Relaxed point defects in NaGaO2 (R-3m)

Each is one defect in a periodic cell, named by the atoms that it adds and removes. Nearby atoms may have rearranged, and its site needn't be the most stable one. Unless it was free, the lattice is the bulk crystal's, which may come from another functional.

O in place of one Na atom (Ga20Na19O41, charge +3), loosely relaxed in r2SCAN:
80
Lattice="7.4431 4.2973 -5.3153 -7.4431 4.2973 -5.3153 0 10.3135 0" pbc="T T T"
O -0.038 18.479 -10.417
O -0.013 17.533 -9.555
O 1.516 9.436 -8.968
O -1.521 9.453 -8.975
O 0.001 12.014 -9.013
O -1.446 14.626 -9.014
O 1.45 14.625 -9.008
Ga 0.003 10.306 -7.987
Ga 1.495 12.848 -7.971
Ga -1.496 12.85 -7.975
Ga -2.974 15.458 -7.98
Ga 2.977 15.459 -7.977
Ga -1.612 7.791 -7.868
Ga 1.611 7.788 -7.873
Ga -3.026 10.331 -7.948
Ga 3.022 10.328 -7.949
Ga -0.002 15.292 -7.849
O -1.411 6.046 -7
O 1.409 6.047 -7.003
O -0.003 8.508 -7.004
O -4.446 6.015 -6.936
O 4.45 6.015 -6.935
O -3.012 8.607 -6.868
O 3.01 8.604 -6.873
O -1.492 11.125 -6.92
O 1.494 11.128 -6.921
O -4.456 11.182 -6.92
O 4.457 11.182 -6.918
O -2.96 13.747 -6.927
O 0.001 13.677 -6.865
O 2.968 13.746 -6.923
Na -5.901 11.992 -5.374
Na 5.898 11.986 -5.376
Na -1.508 4.287 -5.291
Na 1.508 4.285 -5.289
Na 4.528 4.304 -5.316
Na -6.005 6.781 -5.324
Na 6.007 6.784 -5.327
Na -3.007 6.852 -5.306
Na -0.001 6.878 -5.299
Na 3.007 6.852 -5.308
Na -4.503 9.437 -5.308
Na 4.503 9.434 -5.308
Na -1.488 9.458 -5.293
Na 1.49 9.457 -5.294
Na -2.972 12.04 -5.302
Na 0.002 12.009 -5.291
Na 2.974 12.038 -5.302
Na -4.539 14.61 -5.321
O -2.988 5.158 -3.702
O 0 5.173 -3.719
O 2.986 5.155 -3.7
O -4.479 7.728 -3.717
O 1.504 7.748 -3.704
O 4.481 7.725 -3.719
O -1.505 7.755 -3.696
O -2.964 10.292 -3.687
O 0 10.295 -3.71
O 2.973 10.296 -3.696
O -4.503 12.901 -3.703
O -1.499 12.891 -3.723
O 1.503 12.889 -3.72
O 4.509 12.91 -3.702
Ga -2.94 3.437 -2.655
Ga 0.004 3.453 -2.672
Ga -1.483 6.012 -2.658
Ga 1.483 6.009 -2.654
Ga -3.028 8.575 -2.686
Ga 0.006 8.592 -2.676
Ga 3.027 8.575 -2.686
Ga -1.464 11.201 -2.658
Ga 1.472 11.19 -2.657
Ga 2.939 3.439 -2.649
O 0.003 1.742 -1.659
O -1.481 4.301 -1.61
O 1.485 4.301 -1.603
O 0 6.889 -1.612
O 1.492 9.435 -1.612
O -1.472 9.458 -1.599
Na 0.002 5.132 -0.002

O in place of one Na atom (Ga20Na19O41, charge -1), loosely relaxed in r2SCAN:
80
Lattice="7.4431 4.2973 -5.3153 -7.4431 4.2973 -5.3153 0 10.3135 0" pbc="T T T"
O 0.01 17.798 -10.24
O 0 12.043 -9.018
O -1.462 14.633 -9.03
O 1.463 14.632 -9.03
O -1.521 9.499 -8.901
O 1.521 9.501 -8.898
O -0.001 17.265 -8.834
Ga -1.494 12.893 -7.97
Ga 1.494 12.893 -7.97
Ga -2.98 15.482 -7.98
Ga 2.98 15.482 -7.98
Ga -1.53 7.799 -7.891
Ga 1.53 7.799 -7.891
Ga -2.988 10.334 -7.941
Ga 0 10.32 -7.94
Ga 2.988 10.334 -7.94
Ga 0 15.424 -7.918
O -4.48 6.01 -6.928
O -1.482 6.018 -6.899
O 1.483 6.018 -6.898
O 4.48 6.009 -6.927
O -3.015 8.593 -6.855
O 3.015 8.593 -6.854
O -4.468 11.178 -6.939
O -1.496 11.219 -6.876
O 1.497 11.219 -6.875
O 4.469 11.179 -6.938
O -2.985 13.767 -6.94
O 0 13.751 -6.894
O 2.985 13.767 -6.939
O 0 8.627 -6.831
Na -5.934 12.038 -5.398
Na 5.939 12.047 -5.396
Na -6.03 6.749 -5.311
Na 6.031 6.749 -5.311
Na -3.021 6.836 -5.315
Na 3.021 6.837 -5.316
Na 0 6.875 -5.312
Na -4.506 9.448 -5.324
Na -1.506 9.474 -5.302
Na 1.506 9.474 -5.302
Na 4.506 9.45 -5.324
Na -3.01 12.075 -5.324
Na 0 12.052 -5.312
Na 3.011 12.075 -5.324
Na -4.775 14.573 -5.312
Na -1.539 14.611 -5.317
Na 1.538 14.611 -5.317
Na 4.768 14.575 -5.312
O 0 5.131 -3.755
O -1.499 7.704 -3.775
O 1.5 7.704 -3.776
O -3.022 10.349 -3.781
O 0 10.328 -3.782
O 3.023 10.349 -3.781
O -2.997 5.149 -3.712
O 2.998 5.148 -3.713
O -4.48 7.745 -3.731
O 4.481 7.745 -3.732
O -4.493 12.914 -3.686
O -1.511 12.901 -3.748
O 1.511 12.901 -3.748
O 4.493 12.915 -3.686
Ga -2.969 3.439 -2.659
Ga 0 3.434 -2.686
Ga 2.968 3.438 -2.659
Ga -1.487 6.013 -2.696
Ga 1.487 6.013 -2.697
Ga -2.983 8.608 -2.727
Ga 0 8.608 -2.668
Ga 2.984 8.608 -2.728
Ga -1.476 11.169 -2.689
Ga 1.476 11.169 -2.69
O -1.532 9.44 -1.762
O 1.532 9.44 -1.764
O 0 1.741 -1.68
O 0 6.853 -1.661
O -1.481 4.296 -1.614
O 1.481 4.296 -1.614
Na -0.001 5.152 -0.019

O in place of one Na atom (Ga20Na19O41, charge -3), loosely relaxed in r2SCAN:
80
Lattice="7.4431 4.2973 -5.3153 -7.4431 4.2973 -5.3153 0 10.3135 0" pbc="T T T"
O 0 12.021 -9.011
O -1.446 14.6 -9.024
O 1.441 14.603 -9.028
O -1.495 9.473 -8.853
O 1.498 9.467 -8.857
O 0 17.083 -8.698
Ga -1.476 12.877 -7.971
Ga 1.472 12.879 -7.976
Ga -2.973 15.448 -7.983
Ga 2.972 15.445 -7.984
Ga -1.467 7.722 -7.886
Ga 1.467 7.72 -7.887
Ga -2.967 10.287 -7.913
Ga 0 10.287 -7.901
Ga 2.966 10.283 -7.913
Ga 0.002 15.428 -7.844
O -4.501 6.023 -6.955
O 4.502 6.021 -6.955
O -2.94 13.733 -6.977
O 2.935 13.727 -6.988
O -4.444 11.162 -6.94
O 1.483 11.199 -6.851
O 4.442 11.16 -6.946
O -0.002 13.731 -6.867
O -1.561 5.96 -6.815
O 1.562 5.959 -6.814
O -3 8.563 -6.844
O 0 8.609 -6.783
O 2.998 8.56 -6.844
O -1.484 11.202 -6.846
Na -3.101 6.782 -5.355
Na -4.544 9.458 -5.357
Na 4.537 9.457 -5.357
Na -3.057 12.099 -5.363
Na 3.06 12.104 -5.363
Na -1.563 4.301 -5.302
Na 1.574 4.298 -5.303
Na -6.079 6.673 -5.313
Na 6.074 6.696 -5.316
Na 3.098 6.776 -5.348
Na 0.001 12.04 -5.295
Na -4.856 14.574 -5.292
Na 4.947 14.563 -5.296
Na 0.001 6.916 -5.237
Na -1.487 9.419 -5.231
Na 1.487 9.419 -5.232
Na 6.053 12.144 -5.18
Na -6.055 12.171 -5.189
O -1.684 7.606 -3.886
O 1.678 7.613 -3.878
O -3.094 10.388 -3.885
O 3.088 10.384 -3.874
O -4.565 7.694 -3.77
O 4.561 7.699 -3.764
O -1.529 12.923 -3.786
O 1.529 12.923 -3.784
O -3.049 5.112 -3.721
O 3.046 5.115 -3.716
O -0.001 5.164 -3.75
O 0.002 10.332 -3.678
O -4.506 12.901 -3.673
O 4.508 12.901 -3.674
Ga -3.048 8.544 -2.867
Ga 3.04 8.545 -2.856
Ga -2.987 3.451 -2.664
Ga 0 3.479 -2.705
Ga 2.988 3.453 -2.667
Ga -1.499 6.095 -2.725
Ga 1.498 6.095 -2.723
Ga -1.517 11.196 -2.746
Ga 1.515 11.196 -2.741
Ga -0.005 8.971 -1.893
O -1.819 9.476 -1.889
O 1.813 9.478 -1.863
O -0.001 1.814 -1.741
O 0 6.957 -1.656
O -1.479 4.334 -1.638
O 1.477 4.334 -1.637
O -0.025 9.637 -0.221
Na 0.001 5.173 -0.031

O in place of one Na atom (Ga20Na19O41, charge -2, atomic moments summing to 0.9 μB), loosely relaxed in r2SCAN:
80
Lattice="7.4431 4.2973 -5.3153 -7.4431 4.2973 -5.3153 0 10.3135 0" pbc="T T T"
O 0.001 12.025 -9.015
O -1.459 14.596 -9.01
O 1.455 14.615 -9.023
O -1.496 9.48 -8.895
O 1.504 9.457 -8.922
O 0.032 17.129 -8.794
Ga -1.476 12.884 -7.959
Ga 1.474 12.889 -7.973
Ga -2.966 15.465 -7.965
Ga 2.979 15.464 -7.988
Ga -1.457 7.736 -7.941
Ga 1.487 7.733 -7.904
Ga -2.965 10.299 -7.919
Ga 0.004 10.294 -7.929
Ga 2.966 10.296 -7.932
Ga 0.014 15.454 -7.883
O 2.959 13.734 -6.97
O -4.473 6.025 -6.922
O 4.487 6.03 -6.945
O -2.986 8.575 -6.862
O 2.997 8.58 -6.857
O -4.452 11.17 -6.926
O -1.481 11.204 -6.859
O 1.491 11.194 -6.876
O 4.447 11.167 -6.937
O 0.008 13.745 -6.878
O -2.948 13.752 -6.934
O -1.518 5.988 -6.846
O 1.55 5.983 -6.831
O 0.012 8.612 -6.82
Na -4.617 4.304 -5.294
Na -1.514 4.302 -5.308
Na 1.567 4.297 -5.307
Na -6.04 6.728 -5.318
Na 6.049 6.711 -5.314
Na -3.019 6.844 -5.329
Na 3.045 6.824 -5.306
Na 0.012 6.905 -5.261
Na -1.479 9.441 -5.263
Na 1.496 9.44 -5.253
Na 4.509 9.43 -5.326
Na -4.536 9.476 -5.349
Na 0.011 12.039 -5.301
Na -3.045 12.079 -5.345
Na 3.02 12.075 -5.337
Na -6.095 12.226 -5.261
Na 4.836 14.548 -5.318
Na 5.942 11.981 -5.246
O -3.076 10.372 -3.861
O -4.525 7.707 -3.761
O -1.554 7.673 -3.774
O 3.054 10.358 -3.798
O -1.511 12.918 -3.773
O 1.529 12.911 -3.756
O -3.01 5.138 -3.716
O 0.01 5.15 -3.742
O 3.021 5.142 -3.709
O 1.546 7.7 -3.742
O 4.513 7.72 -3.727
O 0.028 10.318 -3.691
O -4.49 12.914 -3.69
O 4.498 12.896 -3.682
Ga -3.044 8.569 -2.815
Ga -2.982 3.447 -2.656
Ga 2.997 3.448 -2.657
Ga 0.014 3.461 -2.689
Ga -1.491 6.049 -2.699
Ga 1.501 6.053 -2.688
Ga 3.017 8.583 -2.747
Ga -1.501 11.215 -2.738
Ga 1.512 11.187 -2.68
Ga -0.004 8.756 -2.282
O -1.745 9.52 -1.898
O 0.002 1.782 -1.708
O 1.713 9.479 -1.726
O -1.482 4.312 -1.623
O 1.488 4.309 -1.619
O 0 6.876 -1.623
O -0.361 9.457 -0.356
Na 0.012 5.15 -0.009

O in place of one Ga atom (Ga19Na20O41, charge +1, atomic moments summing to 1.7 μB), loosely relaxed in r2SCAN:
80
Lattice="7.4431 4.2973 -5.3153 -7.4431 4.2973 -5.3153 0 10.3135 0" pbc="T T T"
Na -0.007 13.662 -10.546
O -1.505 9.468 -9.033
O 1.491 9.468 -9.03
O -0.007 12.025 -9.016
O -1.501 14.612 -9.044
O 1.484 14.611 -9.044
O -0.008 17.2 -9.04
Ga -1.496 7.754 -7.995
Ga 1.48 7.753 -7.995
Ga -2.995 10.328 -7.979
Ga -0.008 10.313 -7.98
Ga 2.982 10.33 -7.978
Ga -1.492 12.905 -7.967
Ga 1.476 12.904 -7.965
Ga -2.968 15.488 -7.981
Ga -0.009 15.48 -8.009
Ga 2.951 15.488 -7.982
O -4.542 11.195 -6.959
O 4.53 11.198 -6.959
O -4.439 6.032 -6.908
O -1.502 6.027 -6.937
O 1.487 6.026 -6.937
O 4.423 6.031 -6.91
O -2.995 8.618 -6.919
O -0.008 8.605 -6.916
O 2.98 8.619 -6.921
O -1.515 11.19 -6.921
O 1.498 11.189 -6.921
O -2.923 13.771 -6.882
O -0.008 13.777 -6.928
O 2.907 13.772 -6.88
Na -0.005 6.746 -5.474
Na -5.996 12.07 -5.365
Na -0.011 12.113 -5.376
Na 5.988 12.07 -5.365
Na -4.424 4.332 -5.267
Na -1.489 4.292 -5.298
Na 1.477 4.291 -5.299
Na 4.412 4.334 -5.27
Na -5.953 6.843 -5.297
Na 5.936 6.845 -5.299
Na -2.983 6.887 -5.344
Na 2.971 6.889 -5.344
Na -4.471 9.459 -5.297
Na -1.486 9.496 -5.329
Na 1.466 9.492 -5.325
Na 4.455 9.46 -5.297
Na -2.991 12.026 -5.294
Na 2.978 12.024 -5.292
O -1.202 7.674 -3.818
O 1.194 7.674 -3.816
O -0.008 10.51 -3.789
O -0.008 5.103 -3.681
O -2.941 5.183 -3.707
O 2.926 5.182 -3.706
O -4.4 7.754 -3.696
O 4.384 7.754 -3.695
O -2.99 10.291 -3.716
O 2.973 10.291 -3.716
O -4.47 12.905 -3.726
O -1.503 12.866 -3.696
O 1.487 12.866 -3.695
O 4.454 12.904 -3.726
O -0.008 8.256 -3.247
Ga -2.997 3.415 -2.65
Ga 2.983 3.415 -2.651
Ga -0.008 3.362 -2.649
Ga -1.482 5.911 -2.591
Ga 1.467 5.912 -2.591
Ga -1.518 11.126 -2.59
Ga 1.502 11.125 -2.587
Ga -3.04 8.679 -2.524
Ga 3.02 8.677 -2.525
O -0.009 1.696 -1.576
O -1.499 4.247 -1.564
O 1.484 4.247 -1.564
O -0.006 6.642 -1.495
O -1.661 9.521 -1.54
O 1.648 9.522 -1.538
Na -0.006 10.244 -0.08

O in place of one Ga atom (Ga19Na20O41, charge -1), loosely relaxed in r2SCAN:
80
Lattice="7.4431 4.2973 -5.3153 -7.4431 4.2973 -5.3153 0 10.3135 0" pbc="T T T"
Na 0.011 13.682 -10.584
O -1.484 9.456 -9.024
O 1.506 9.468 -9.029
O 0.018 12.024 -9.019
O -1.482 14.615 -9.036
O 1.486 14.616 -9.031
O 0.005 17.196 -9.033
Ga -1.487 7.736 -7.981
Ga 1.492 7.748 -7.985
Ga -2.993 10.32 -7.964
Ga 0.006 10.31 -7.973
Ga 3 10.329 -7.959
Ga -1.499 12.897 -7.965
Ga 1.488 12.9 -7.957
Ga -2.976 15.461 -7.975
Ga -0.002 15.478 -7.985
Ga 2.961 15.485 -7.977
O -4.427 6.033 -6.904
O -1.473 6.024 -6.908
O 1.487 6.028 -6.921
O 4.427 6.037 -6.908
O -2.964 8.598 -6.904
O 0.006 8.599 -6.922
O 2.982 8.614 -6.915
O -4.452 11.16 -6.879
O -1.479 11.183 -6.912
O 1.499 11.173 -6.905
O 4.501 11.189 -6.913
O -2.932 13.759 -6.905
O -0.002 13.764 -6.913
O 2.907 13.769 -6.877
Na -1.513 9.521 -5.368
Na -6.018 12.068 -5.412
Na 6.033 12.071 -5.399
Na -4.404 4.325 -5.278
Na -1.48 4.31 -5.297
Na 1.481 4.311 -5.283
Na 4.413 4.321 -5.253
Na -5.94 6.839 -5.309
Na 5.963 6.832 -5.297
Na -2.971 6.886 -5.333
Na 0.059 6.863 -5.335
Na 3.032 6.858 -5.342
Na 1.459 9.416 -5.269
Na 4.468 9.449 -5.287
Na -4.48 9.454 -5.3
Na -2.988 12.044 -5.298
Na 2.981 12.023 -5.288
Na -0.002 12.085 -5.343
O 1.65 7.587 -3.784
O -1.455 7.813 -3.799
O -0.081 10.445 -3.788
O -0.015 5.134 -3.708
O 2.972 5.131 -3.683
O -2.92 5.207 -3.678
O 4.473 7.732 -3.698
O -4.414 7.753 -3.681
O -0.17 8.542 -3.699
O -3.01 10.311 -3.71
O 2.977 10.305 -3.728
O 1.481 12.847 -3.704
O -4.468 12.912 -3.719
O -1.498 12.884 -3.697
O 4.477 12.883 -3.713
Ga -2.971 3.43 -2.645
Ga 0.008 3.394 -2.648
Ga 2.976 3.419 -2.646
Ga 1.448 6.028 -2.593
Ga 2.912 8.603 -2.602
Ga -1.515 11.119 -2.582
Ga 1.489 11.093 -2.593
Ga -1.418 5.963 -2.517
Ga -2.983 8.67 -2.525
O -0.001 1.692 -1.581
O -1.502 4.223 -1.556
O 1.501 4.236 -1.585
O 0.003 6.659 -1.497
O 1.662 9.544 -1.507
O -1.683 9.558 -1.485
Na 0.001 10.223 -0.096

O in place of one Ga atom (Ga19Na20O41, charge -3), loosely relaxed in r2SCAN:
80
Lattice="7.4431 4.2973 -5.3153 -7.4431 4.2973 -5.3153 0 10.3135 0" pbc="T T T"
Na 0.049 13.631 -10.552
O -1.457 9.458 -9.028
O 1.491 9.468 -9.026
O -0.012 12.023 -9.001
O -1.472 14.619 -9.039
O 1.475 14.637 -9.008
O 0.009 17.21 -9.033
Ga -1.484 7.741 -7.977
Ga 1.498 7.771 -7.97
Ga -2.982 10.321 -7.966
Ga 0.013 10.318 -7.955
Ga 3.003 10.355 -7.961
Ga -1.505 12.896 -7.962
Ga -2.988 15.45 -8
Ga -0.001 15.491 -7.988
Ga 2.972 15.522 -7.966
Ga 1.467 12.905 -7.944
O -4.447 6.004 -6.952
O -1.468 6.019 -6.919
O 1.487 6.045 -6.911
O 4.434 6.074 -6.898
O -2.948 8.589 -6.939
O 0.012 8.599 -6.91
O 2.975 8.635 -6.901
O -4.397 11.153 -6.858
O -1.468 11.188 -6.9
O 1.477 11.167 -6.872
O 4.482 11.21 -6.916
O -2.924 13.767 -6.906
O -0.005 13.776 -6.903
O 2.909 13.779 -6.878
Na 6.062 12.078 -5.454
Na -3.072 6.765 -5.44
Na -5.968 12.05 -5.391
Na -4.415 4.313 -5.284
Na -1.459 4.343 -5.276
Na 1.506 4.336 -5.28
Na 4.428 4.33 -5.269
Na -5.964 6.825 -5.319
Na 5.965 6.833 -5.312
Na 0.084 6.899 -5.281
Na 3.054 6.874 -5.328
Na -4.416 9.423 -5.291
Na 4.472 9.456 -5.297
Na -1.406 9.599 -5.322
Na 2.981 12.017 -5.297
Na -2.976 12.079 -5.298
Na 0.022 12.123 -5.314
Na 1.408 9.392 -5.162
O -2.139 8.035 -4.11
O 1.732 7.591 -3.781
O 3.008 10.298 -3.75
O -0.011 10.532 -3.806
O 0.055 5.061 -3.691
O 3.018 5.125 -3.698
O -2.945 5.189 -3.676
O -4.607 7.74 -3.683
O 4.53 7.729 -3.704
O -3.064 10.446 -3.714
O -4.485 12.948 -3.71
O -1.501 12.937 -3.7
O 1.529 12.891 -3.725
O 4.502 12.874 -3.733
O -0.902 7.553 -3.484
Ga 2.976 3.424 -2.664
Ga -1.451 11.103 -2.672
Ga 1.436 11.062 -2.666
Ga 0.044 3.402 -2.641
Ga -2.954 3.455 -2.64
Ga 1.468 6.082 -2.618
Ga 2.882 8.577 -2.641
Ga -2.996 8.7 -2.579
Ga -1.358 5.999 -2.51
O 0.002 1.727 -1.567
O 1.548 4.223 -1.568
O -1.495 4.258 -1.543
O 1.674 9.542 -1.507
O -1.697 9.586 -1.514
O 0.099 6.584 -1.38
Na 0.004 10.227 -0.127

O in place of one Ga atom (Ga19Na20O41, charge -5), loosely relaxed in r2SCAN:
80
Lattice="7.4431 4.2973 -5.3153 -7.4431 4.2973 -5.3153 0 10.3135 0" pbc="T T T"
Na -0.052 13.636 -10.56
O 1.482 9.492 -9.074
O 1.462 14.636 -9.064
O 0.007 17.214 -9.058
O -1.442 9.466 -9.03
O -0.068 12.058 -9.025
O -1.476 14.613 -9.014
Ga 2.978 10.39 -8.054
Ga 1.475 7.76 -8.032
Ga -0.036 10.354 -8.005
Ga 1.472 12.961 -7.983
Ga -0.022 15.511 -7.951
Ga 2.952 15.486 -7.996
Ga -1.489 7.751 -7.908
Ga -3.016 10.221 -7.875
Ga -1.586 12.927 -7.925
Ga -3.035 15.43 -7.918
O 1.497 6.064 -6.96
O 2.956 8.635 -6.979
O 0.065 8.654 -6.956
O 1.451 11.275 -6.985
O 4.385 6.05 -6.914
O -1.495 11.207 -6.914
O 0.041 13.824 -6.915
O 2.922 13.804 -6.91
O -4.317 6.079 -6.795
O -1.358 6.086 -6.84
O -4.49 11.06 -6.809
O 4.362 11.2 -6.85
O -2.802 13.856 -6.8
O -2.765 8.643 -6.719
Na 1.643 9.69 -5.664
Na 3.047 6.965 -5.475
Na -5.973 6.773 -5.37
Na -6.004 12.028 -5.382
Na 5.993 12.056 -5.361
Na -0.042 12.256 -5.372
Na -4.39 14.619 -5.37
Na 4.486 4.286 -5.255
Na -1.461 4.427 -5.267
Na -2.937 6.903 -5.304
Na 5.864 6.889 -5.252
Na -4.407 9.392 -5.291
Na -2.988 12.049 -5.325
Na 2.959 12.2 -5.295
Na 4.431 9.52 -5.247
Na 1.536 4.587 -5.136
Na 0.076 7.135 -5.068
Na -1.261 9.398 -5.084
O 1.809 6.629 -3.884
O 1.134 8.841 -3.934
O 3.055 10.54 -3.815
O -0.282 10.859 -3.822
O -4.505 12.911 -3.753
O 1.447 13.007 -3.761
O -3.047 5.198 -3.721
O -1.68 7.622 -3.692
O 4.361 7.74 -3.654
O -4.538 7.775 -3.734
O -3.049 10.325 -3.707
O 4.588 12.822 -3.655
O -1.637 13.014 -3.72
O 3.286 4.8 -3.577
O -0.169 5.006 -3.571
Ga 1.302 10.451 -3.009
Ga 2.504 8.138 -2.891
Ga -0.064 3.272 -2.666
Ga -3 3.508 -2.672
Ga 2.924 3.243 -2.648
Ga -1.498 6.071 -2.569
Ga -2.89 8.625 -2.626
Ga -1.553 11.166 -2.534
Ga 1.293 5.785 -2.415
O -0.178 1.786 -1.456
O 1.492 4.162 -1.481
O -1.64 4.301 -1.49
O 1.727 9.415 -1.499
O -1.661 9.552 -1.482
O -0.052 6.643 -1.399
Na 0.036 10.258 -0.132

O in place of one Ga atom (Ga19Na20O41, charge -2, atomic moments summing to 0.9 μB), loosely relaxed in r2SCAN:
80
Lattice="7.4431 4.2973 -5.3153 -7.4431 4.2973 -5.3153 0 10.3135 0" pbc="T T T"
Na 0.014 13.683 -10.589
O -1.471 9.455 -9.023
O 1.504 9.463 -9.027
O 0.023 12.026 -9.018
O -1.471 14.62 -9.036
O 1.495 14.615 -9.032
O 0.013 17.195 -9.036
Ga -1.482 7.739 -7.977
Ga 1.499 7.743 -7.98
Ga -2.987 10.328 -7.961
Ga 0.011 10.308 -7.965
Ga -1.493 12.898 -7.967
Ga 1.492 12.895 -7.96
Ga -2.979 15.463 -7.978
Ga 0.006 15.48 -7.988
Ga 2.985 15.478 -7.982
Ga 2.991 10.319 -7.939
O -4.433 6.037 -6.918
O -1.467 6.024 -6.909
O 1.495 6.021 -6.923
O 4.446 6.026 -6.925
O -2.947 8.601 -6.896
O 0.011 8.591 -6.927
O 2.972 8.598 -6.905
O -4.43 11.163 -6.862
O -1.467 11.18 -6.906
O 1.49 11.17 -6.897
O 4.463 11.174 -6.868
O -2.924 13.762 -6.907
O 0.005 13.772 -6.916
O 2.913 13.766 -6.879
Na -3.019 6.861 -5.363
Na -6.011 12.066 -5.424
Na 6.028 12.07 -5.398
Na -4.407 4.314 -5.284
Na -1.485 4.333 -5.292
Na 1.492 4.337 -5.279
Na 4.427 4.321 -5.261
Na -5.94 6.842 -5.312
Na 5.971 6.833 -5.306
Na 0.076 6.867 -5.315
Na 3.059 6.858 -5.343
Na 4.456 9.445 -5.282
Na -4.468 9.453 -5.304
Na -1.464 9.531 -5.321
Na -2.971 12.045 -5.297
Na 2.964 12.022 -5.276
Na 0.009 12.132 -5.34
Na 1.39 9.394 -5.178
O -1.671 7.621 -3.779
O 1.735 7.587 -3.792
O 0.001 10.594 -3.806
O -0.014 5.146 -3.706
O 3.006 5.132 -3.684
O -2.96 5.18 -3.67
O -4.449 7.743 -3.674
O 4.52 7.732 -3.699
O -0.414 8.362 -3.732
O -2.996 10.299 -3.721
O 3.003 10.317 -3.729
O -4.47 12.9 -3.723
O -1.505 12.929 -3.705
O 1.511 12.92 -3.707
O 4.492 12.889 -3.712
Ga -2.964 3.425 -2.647
Ga 0.016 3.411 -2.646
Ga 2.973 3.439 -2.648
Ga 1.449 6.079 -2.619
Ga 2.902 8.6 -2.624
Ga -1.444 11.096 -2.635
Ga 1.46 11.097 -2.632
Ga -1.437 5.974 -2.522
Ga -2.98 8.648 -2.531
O 0.006 1.73 -1.555
O 1.508 4.266 -1.579
O -1.507 4.238 -1.549
O -0.005 6.661 -1.491
O -1.678 9.552 -1.499
O 1.67 9.554 -1.511
Na 0.007 10.228 -0.108

O in place of one Ga atom (Ga19Na20O41, charge -4, atomic moments summing to 0.9 μB), loosely relaxed in r2SCAN:
80
Lattice="7.4431 4.2973 -5.3153 -7.4431 4.2973 -5.3153 0 10.3135 0" pbc="T T T"
Na -0.02 13.668 -10.574
O 1.479 14.621 -9.06
O -1.468 9.433 -9.028
O 1.48 9.459 -9.028
O -0.009 12.027 -9.009
O -1.476 14.615 -9.036
O 0 17.192 -9.045
Ga 1.48 7.736 -7.987
Ga -3.038 10.349 -7.967
Ga -0.031 10.316 -7.967
Ga 2.983 10.341 -7.977
Ga -1.57 12.893 -7.952
Ga 1.481 12.912 -7.971
Ga -0.008 15.484 -7.973
Ga 2.976 15.458 -8.002
Ga -1.494 7.736 -7.944
Ga -2.996 15.394 -7.935
O -4.445 6.022 -6.898
O -1.443 6.044 -6.891
O 1.497 6.025 -6.944
O 4.455 6.021 -6.948
O -2.929 8.586 -6.858
O 0.015 8.6 -6.933
O 2.957 8.599 -6.917
O -4.501 11.162 -6.871
O -1.49 11.162 -6.896
O 1.464 11.206 -6.916
O 0.032 13.792 -6.922
O 2.931 13.768 -6.91
O 4.397 11.158 -6.829
O -2.818 13.826 -6.819
Na 3.155 6.857 -5.451
Na 1.533 9.582 -5.461
Na 6.01 12.049 -5.4
Na -6.012 12.067 -5.404
Na -0.038 12.207 -5.37
Na 4.448 4.267 -5.267
Na -1.457 4.389 -5.272
Na -5.955 6.828 -5.298
Na -3.032 6.849 -5.34
Na 5.963 6.841 -5.291
Na -4.422 9.438 -5.304
Na 4.462 9.445 -5.262
Na -2.982 12.044 -5.348
Na 2.957 12.073 -5.271
Na -4.378 14.596 -5.306
Na 1.518 4.444 -5.246
Na 0.008 7.027 -5.12
Na -1.273 9.38 -5.051
O 1.845 7.054 -3.916
O -1.777 7.561 -3.757
O 0.622 8.769 -3.765
O -0.08 10.809 -3.789
O 3.113 4.969 -3.662
O -3.033 5.142 -3.69
O -0.043 5.071 -3.669
O -4.538 7.738 -3.705
O 4.542 7.698 -3.74
O -3.013 10.314 -3.736
O 2.967 10.296 -3.708
O 4.511 12.817 -3.688
O -4.491 12.89 -3.729
O 1.515 12.94 -3.681
O -1.557 12.976 -3.712
Ga 2.31 8.541 -2.85
Ga -2.978 3.46 -2.667
Ga -0.037 3.396 -2.637
Ga 3.007 3.387 -2.621
Ga -1.454 6.086 -2.607
Ga -2.894 8.589 -2.629
Ga -1.491 11.119 -2.615
Ga 1.403 11.126 -2.642
Ga 1.425 5.918 -2.536
O -0.026 1.771 -1.504
O 1.507 4.228 -1.53
O -1.542 4.271 -1.548
O -0.006 6.646 -1.47
O -1.669 9.55 -1.506
O 1.633 9.611 -1.443
Na -0.019 10.248 -0.084
